Relaxed structures: ScBi2S4Br

One point defect at a time was put into ScBi2S4Br: S-on-Br antisite; Bi vacancy; S-on-Bi antisite. The perfect cell has 48 atoms. Its lattice was held, and the atoms relaxed.

ScBi2S4Br (C2/m), relaxed in PBEsol (doubtful: it relaxed to a cell whose proportions differ from the given one's by over 8%):
{"group": "C2/m", "cell": {"a": 12.386, "b": 3.845, "c": 8.522, "beta": 114.84}, "sites": [["Bi", "4i", 0.2128, 0, 0.7315], ["Br", "2d", 0, 0.5, 0.5], ["S", "4i", 0.119, 0.5, 0.9408], ["S", "4i", 0.1554, 0, 0.3158], ["Sc", "2a", 0, 0, 0]]}

ScBi2S4Br (C2/m), relaxed in r2SCAN:
{"group": "C2/m", "cell": {"a": 12.644, "b": 3.853, "c": 9.314, "beta": 117.5}, "sites": [["Bi", "4i", 0.2112, 0, 0.7507], ["Br", "2d", 0, 0.5, 0.5], ["S", "4i", 0.1151, 0.5, 0.9426], ["S", "4i", 0.1649, 0, 0.2979], ["Sc", "2a", 0, 0, 0]]}

A neutral S-on-Br antisite in ScBi2S4Br (C2/m), 48-atom cell, spin-polarized, relaxed in HSE06:
{"group": "C2/m", "cell": {"a": 17.24, "b": 11.489, "c": 12.698, "beta": 101.27}, "sites": [["Bi", "4i", 0.1298, 0, 0.9204], ["Bi", "4i", 0.1305, 0.5, 0.4226], ["Bi", "8j", 0.1272, 0.1658, 0.4242], ["Bi", "8j", 0.1295, 0.3336, 0.9204], ["Br", "2b", 0, 0.5, 0], ["Br", "4g", 0, 0.1668, 0], ["Br", "4h", 0, 0.3342, 0.5], ["S", "2c", 0, 0, 0.5], ["S", "4i", 0.103, 0, 0.2781], ["S", "4i", 0.1064, 0.5, 0.775], ["S", "4i", 0.2206, 0, 0.6087], ["S", "4i", 0.2209, 0.5, 0.108], ["S", "8j", 0.105, 0.3332, 0.2778], ["S", "8j", 0.1061, 0.1665, 0.7749], ["S", "8j", 0.2211, 0.1664, 0.1078], ["S", "8j", 0.223, 0.3339, 0.6082], ["Sc", "4i", 0.2485, 0, 0.2507], ["Sc", "8j", 0.2487, 0.3323, 0.2501]]}

A neutral S-on-Br antisite in ScBi2S4Br (C2/m), 48-atom cell, spin-polarized, relaxed in PBEsol (doubtful: it relaxed to a cell whose proportions differ from the given one's by over 8%):
{"group": "C2/m", "cell": {"a": 16.327, "b": 11.535, "c": 12.386, "beta": 108.67}, "sites": [["Bi", "4i", 0.1154, 0, 0.9003], ["Bi", "4i", 0.121, 0.5, 0.4088], ["Bi", "8j", 0.11, 0.1637, 0.406], ["Bi", "8j", 0.1147, 0.334, 0.9003], ["Br", "2b", 0, 0.5, 0], ["Br", "4g", 0, 0.167, 0], ["Br", "4h", 0, 0.3364, 0.5], ["S", "2c", 0, 0, 0.5], ["S", "4i", 0.0892, 0, 0.2484], ["S", "4i", 0.0937, 0.5, 0.746], ["S", "4i", 0.2168, 0, 0.6025], ["S", "4i", 0.2196, 0.5, 0.1011], ["S", "8j", 0.0914, 0.3339, 0.2513], ["S", "8j", 0.0929, 0.1656, 0.7439], ["S", "8j", 0.2202, 0.1667, 0.1006], ["S", "8j", 0.2239, 0.3343, 0.6019], ["Sc", "4i", 0.2478, 0, 0.25], ["Sc", "8j", 0.2472, 0.331, 0.2495]]}

A neutral S-on-Br antisite in ScBi2S4Br (C2/m), 48-atom cell, spin-polarized, relaxed in r2SCAN:
{"group": "C2/m", "cell": {"a": 17.009, "b": 11.559, "c": 12.644, "beta": 103.75}, "sites": [["Bi", "4i", 0.1261, 0, 0.9135], ["Bi", "4i", 0.1274, 0.5, 0.4169], ["Bi", "8j", 0.1227, 0.1651, 0.4171], ["Bi", "8j", 0.1252, 0.3336, 0.9132], ["Br", "2b", 0, 0.5, 0], ["Br", "4g", 0, 0.1667, 0], ["Br", "4h", 0, 0.335, 0.5], ["S", "2c", 0, 0, 0.5], ["S", "4i", 0.0991, 0, 0.2676], ["S", "4i", 0.102, 0.5, 0.7652], ["S", "4i", 0.2195, 0, 0.6067], ["S", "4i", 0.2205, 0.5, 0.1061], ["S", "8j", 0.1007, 0.3336, 0.2684], ["S", "8j", 0.1017, 0.1661, 0.7646], ["S", "8j", 0.221, 0.1666, 0.1059], ["S", "8j", 0.2229, 0.3339, 0.6063], ["Sc", "4i", 0.2486, 0, 0.2507], ["Sc", "8j", 0.2485, 0.332, 0.2501]]}

A neutral Bi vacancy in ScBi2S4Br (C2/m), 48-atom cell, spin-polarized, relaxed in HSE06:
47
Lattice="-1.7024 5.7443 -8.4503 -1.7024 -5.7443 -8.4503 -12.6981 0 0.0263" pbc="T T T"
Sc -16.007 0.02 -16.773
S -11.445 0 -16.436
Bi -7.321 0.102 -14.852
S -15.141 0.023 -14.371
Br -4.976 -1.915 -13.7
Br -12.01 0.024 -12.67
Br -5.896 1.761 -12.688
S -8.878 -3.817 -10.921
S -2.765 -1.915 -10.851
S -8.878 -0.012 -10.921
S -8.872 3.83 -10.918
Bi -10.663 -1.915 -10.556
Bi -10.636 1.921 -10.495
S -2.705 2.409 -10.548
Bi -4.303 -4.185 -10.298
Bi -4.303 0.355 -10.298
S -12.72 -3.832 -8.96
S -12.72 0.002 -8.96
S -6.335 -1.915 -8.912
S -6.395 1.869 -8.938
S -12.633 3.83 -8.836
Sc -1.783 -1.915 -8.554
Sc -8.073 -3.797 -8.481
Sc -8.073 -0.033 -8.481
Sc -8.029 3.83 -8.486
Sc -14.305 1.894 -8.322
S -9.794 -1.915 -8.021
S -9.743 1.914 -7.985
S -3.388 -3.871 -7.863
S -3.388 0.041 -7.863
S -3.304 3.83 -7.486
Bi -11.774 -3.781 -6.45
Bi -11.774 -0.049 -6.45
Bi -5.619 1.813 -6.402
Bi -11.676 3.83 -6.365
Bi -5.516 -1.915 -6.343
S -13.569 -1.915 -6.055
S -7.359 -3.769 -5.995
S -7.359 -0.06 -5.995
S -7.303 3.83 -5.999
S -13.438 1.891 -5.921
Br -10.421 -1.915 -4.2
Br -4.194 0.154 -4.238
Br -10.308 1.891 -4.22
S -1.003 -0.495 -2.098
Bi -8.933 -0.006 -2.045
S -4.692 0.046 -0.488

A neutral Bi vacancy in ScBi2S4Br (C2/m), 48-atom cell, spin-polarized, relaxed in PBEsol (doubtful):
47
Lattice="-2.1568 5.7675 -7.8732 -2.1568 -5.7675 -7.8732 -12.3652 0 -0.7246" pbc="T T T"
S -12.189 -0.005 -15.767
S -15.932 0.05 -13.918
Bi -8.224 0.107 -13.926
Br -6.077 -1.923 -12.577
Br -12.513 0.031 -12.349
Br -6.452 1.902 -12.051
S -15.156 -1.923 -11.066
S -9.03 -3.837 -10.78
S -9.03 -0.008 -10.78
S -9.022 3.845 -10.767
Bi -10.848 -1.923 -10.501
Bi -10.843 1.934 -10.429
S -2.817 2.136 -10.14
Bi -4.463 -4.066 -10.047
Bi -4.463 0.221 -10.047
S -12.796 -3.838 -8.946
S -12.796 -0.007 -8.946
S -12.807 3.845 -8.882
S -6.641 -1.923 -8.687
Sc -14.512 -1.923 -8.596
S -6.656 1.88 -8.648
Sc -14.483 -5.71 -8.541
Sc -14.483 1.865 -8.541
Sc -8.322 -3.827 -8.305
Sc -8.322 -0.018 -8.305
Sc -8.28 3.845 -8.309
S -10.065 -1.923 -7.934
S -10.032 1.927 -7.894
S -3.867 -3.828 -7.47
S -3.867 -0.017 -7.47
S -3.781 3.845 -6.979
Bi -11.998 -3.794 -6.385
Bi -11.998 -0.051 -6.385
Bi -11.985 3.845 -6.316
Bi -6.067 1.816 -6.053
Bi -5.85 -1.923 -6.033
S -13.775 1.873 -6.044
S -7.809 -3.756 -5.792
S -7.809 -0.089 -5.792
S -7.802 3.845 -5.803
S -1.481 -1.923 -5.393
Br -10.356 1.892 -4.476
Br -10.371 -1.923 -4.447
Br -4.296 0.02 -4.178
Bi -8.686 -0.011 -2.555
S -0.66 -0.213 -2.267
S -4.499 0.042 -0.775

A neutral Bi vacancy in ScBi2S4Br (C2/m), 48-atom cell, spin-polarized, relaxed in r2SCAN:
47
Lattice="-1.8676 5.7794 -8.2969 -1.8676 -5.7794 -8.2969 -12.6417 0 -0.2337" pbc="T T T"
Sc -16.29 0.031 -16.71
S -11.739 0 -16.314
Bi -7.685 0.105 -14.6
S -15.473 0.039 -14.275
Br -5.397 -1.926 -13.367
Br -12.254 0.03 -12.625
Br -6.111 1.844 -12.538
S -8.959 -3.838 -10.952
S -8.959 -0.015 -10.952
S -8.951 3.853 -10.945
S -2.8 -1.926 -10.732
Bi -10.761 -1.926 -10.607
Bi -10.732 1.934 -10.545
S -2.79 2.362 -10.437
Bi -4.401 -4.171 -10.241
Bi -4.401 0.318 -10.241
S -12.817 -3.861 -9.021
S -12.817 0.008 -9.021
S -6.463 -1.926 -8.885
S -6.498 1.882 -8.879
S -12.756 3.853 -8.891
Sc -8.191 -3.822 -8.48
Sc -8.191 -0.031 -8.48
Sc -8.145 3.853 -8.488
Sc -1.925 -1.926 -8.38
Sc -14.422 1.895 -8.413
S -9.922 -1.926 -8.054
S -9.871 1.927 -8.017
S -3.568 -3.877 -7.761
S -3.568 0.024 -7.761
S -3.488 3.853 -7.337
Bi -11.902 -3.804 -6.488
Bi -11.902 -0.049 -6.488
Bi -11.838 3.853 -6.39
Bi -5.657 -1.926 -6.261
Bi -5.818 1.821 -6.303
S -13.709 -1.926 -6.114
S -7.556 -3.777 -5.963
S -7.556 -0.076 -5.963
S -13.605 1.887 -5.978
S -7.527 3.853 -5.975
Br -10.473 -1.926 -4.304
Br -10.386 1.896 -4.329
Br -4.243 0.082 -4.241
Bi -8.864 -0.007 -2.248
S -0.923 -0.435 -2.14
S -4.63 0.045 -0.582

A neutral S-on-Bi antisite in ScBi2S4Br (C2/m), 48-atom cell, spin-polarized, relaxed in HSE06:
48
Lattice="-1.7024 5.7443 -8.4503 -1.7024 -5.7443 -8.4503 -12.6981 0 0.0263" pbc="T T T"
S -11.476 -0.006 -16.415
Bi -7.264 0.042 -14.778
S -15.278 -0.007 -14.455
Br -5.681 -1.915 -12.784
Br -12.115 0.003 -12.672
Br -5.831 1.874 -12.717
S -8.856 -3.826 -10.881
S -2.671 -1.915 -10.86
S -8.856 -0.004 -10.881
S -2.54 1.855 -10.875
S -8.86 3.83 -10.897
Bi -10.618 -1.915 -10.494
Bi -10.61 1.921 -10.479
Bi -4.433 -3.853 -10.417
Bi -4.433 0.023 -10.417
S -3.467 3.83 -10.339
S -12.684 -3.785 -8.934
S -6.334 -1.915 -8.881
S -12.684 -0.044 -8.934
S -6.38 1.883 -8.888
S -12.674 3.83 -8.94
Sc -1.761 -1.915 -8.468
Sc -14.304 -5.662 -8.433
Sc -8.053 -3.84 -8.42
Sc -8.053 0.011 -8.42
Sc -14.304 1.832 -8.433
Sc -8.003 3.83 -8.45
S -3.347 3.83 -8.257
S -3.416 -3.855 -7.956
S -9.778 -1.915 -7.965
S -3.416 0.026 -7.956
S -9.774 1.921 -7.964
Bi -11.81 -3.811 -6.398
Bi -11.81 -0.019 -6.398
Bi -11.783 3.83 -6.414
Bi -5.447 -1.915 -6.282
Bi -5.562 1.873 -6.328
S -7.293 -3.796 -5.954
S -13.593 -1.915 -5.996
S -7.293 -0.034 -5.954
S -13.576 1.922 -6.004
S -7.316 3.83 -5.975
Br -4.128 0.041 -4.267
Br -10.421 -1.915 -4.229
Br -10.412 1.912 -4.222
S -0.837 0.06 -2.425
Bi -8.908 -0.006 -2.028
S -4.678 0.032 -0.437

A neutral S-on-Bi antisite in ScBi2S4Br (C2/m), 48-atom cell, spin-polarized, relaxed in PBEsol (doubtful: it relaxed to a cell whose proportions differ from the given one's by over 8%):
48
Lattice="-2.1568 5.7675 -7.8732 -2.1568 -5.7675 -7.8732 -12.3652 0 -0.7246" pbc="T T T"
S -12.212 -0.015 -15.796
S -15.991 0.027 -13.999
Bi -8.118 0.055 -13.78
Br -12.607 0.023 -12.352
Br -6.257 -1.923 -12.215
Br -6.378 1.911 -12.007
S -8.976 -3.84 -10.739
S -8.976 -0.005 -10.739
S -8.967 3.845 -10.748
Bi -10.804 -1.923 -10.558
Bi -10.794 1.934 -10.516
S -2.957 -1.923 -10.337
S -2.864 1.885 -10.295
Bi -4.771 -3.863 -9.997
Bi -4.771 0.018 -9.997
S -3.852 3.845 -9.786
S -12.804 -3.812 -9.031
S -12.804 -0.033 -9.031
S -12.806 3.845 -8.992
Sc -14.439 -5.688 -8.569
S -6.631 -1.923 -8.554
Sc -14.439 1.843 -8.569
S -6.649 1.89 -8.543
Sc -8.275 3.845 -8.251
Sc -8.342 -3.866 -8.224
Sc -8.342 0.021 -8.224
S -10.064 -1.923 -7.945
Sc -2.198 -1.923 -7.892
S -10.055 1.937 -7.923
S -3.805 3.845 -7.669
S -3.877 -3.854 -7.48
S -3.877 0.009 -7.48
Bi -12.016 -3.813 -6.478
Bi -12.016 -0.032 -6.478
Bi -12.034 3.845 -6.415
S -13.84 -1.923 -6.148
S -13.834 1.895 -6.125
Bi -5.837 -1.923 -5.876
Bi -5.962 1.868 -5.906
S -7.759 -3.798 -5.718
S -7.759 -0.047 -5.718
S -7.771 3.845 -5.738
Br -10.435 -1.923 -4.479
Br -10.45 1.9 -4.479
Br -4.221 0.012 -4.133
Bi -8.638 -0.011 -2.643
S -0.708 0.037 -2.422
S -4.492 0.033 -0.669

A neutral S-on-Bi antisite in ScBi2S4Br (C2/m), 48-atom cell, spin-polarized, relaxed in r2SCAN:
48
Lattice="-1.8676 5.7794 -8.2969 -1.8676 -5.7794 -8.2969 -12.6417 0 -0.2337" pbc="T T T"
S -11.779 -0.008 -16.287
Bi -7.603 0.046 -14.528
S -15.604 0 -14.379
Br -5.902 -1.926 -12.663
Br -12.339 0.004 -12.627
Br -6.067 1.901 -12.534
S -8.927 -3.848 -10.893
S -8.927 -0.005 -10.893
S -8.929 3.853 -10.907
S -2.657 1.868 -10.751
S -2.781 -1.926 -10.744
Bi -10.712 -1.926 -10.55
Bi -10.701 1.933 -10.537
Bi -4.563 -3.878 -10.327
Bi -4.563 0.026 -10.327
S -3.612 3.853 -10.199
S -12.788 -3.813 -9.011
S -12.788 -0.04 -9.011
S -12.783 3.853 -9.009
S -6.47 -1.926 -8.821
S -6.502 1.895 -8.821
Sc -14.417 -5.698 -8.534
Sc -14.417 1.845 -8.534
Sc -8.191 -3.866 -8.398
Sc -8.191 0.013 -8.398
Sc -8.131 3.853 -8.428
Sc -1.921 -1.926 -8.321
S -3.523 3.853 -8.1
S -9.919 -1.926 -7.99
S -9.911 1.934 -7.99
S -3.584 -3.876 -7.839
S -3.584 0.023 -7.839
Bi -11.953 -3.831 -6.452
Bi -11.953 -0.022 -6.452
Bi -11.934 3.853 -6.455
Bi -5.623 -1.926 -6.19
Bi -5.736 1.881 -6.232
S -13.753 -1.926 -6.077
S -13.737 1.926 -6.082
S -7.493 -3.816 -5.902
S -7.493 -0.037 -5.902
S -7.508 3.853 -5.924
Br -10.472 -1.926 -4.336
Br -10.471 1.922 -4.33
Br -4.199 0.025 -4.237
S -0.789 0.058 -2.455
Bi -8.833 -0.006 -2.24
S -4.634 0.031 -0.524
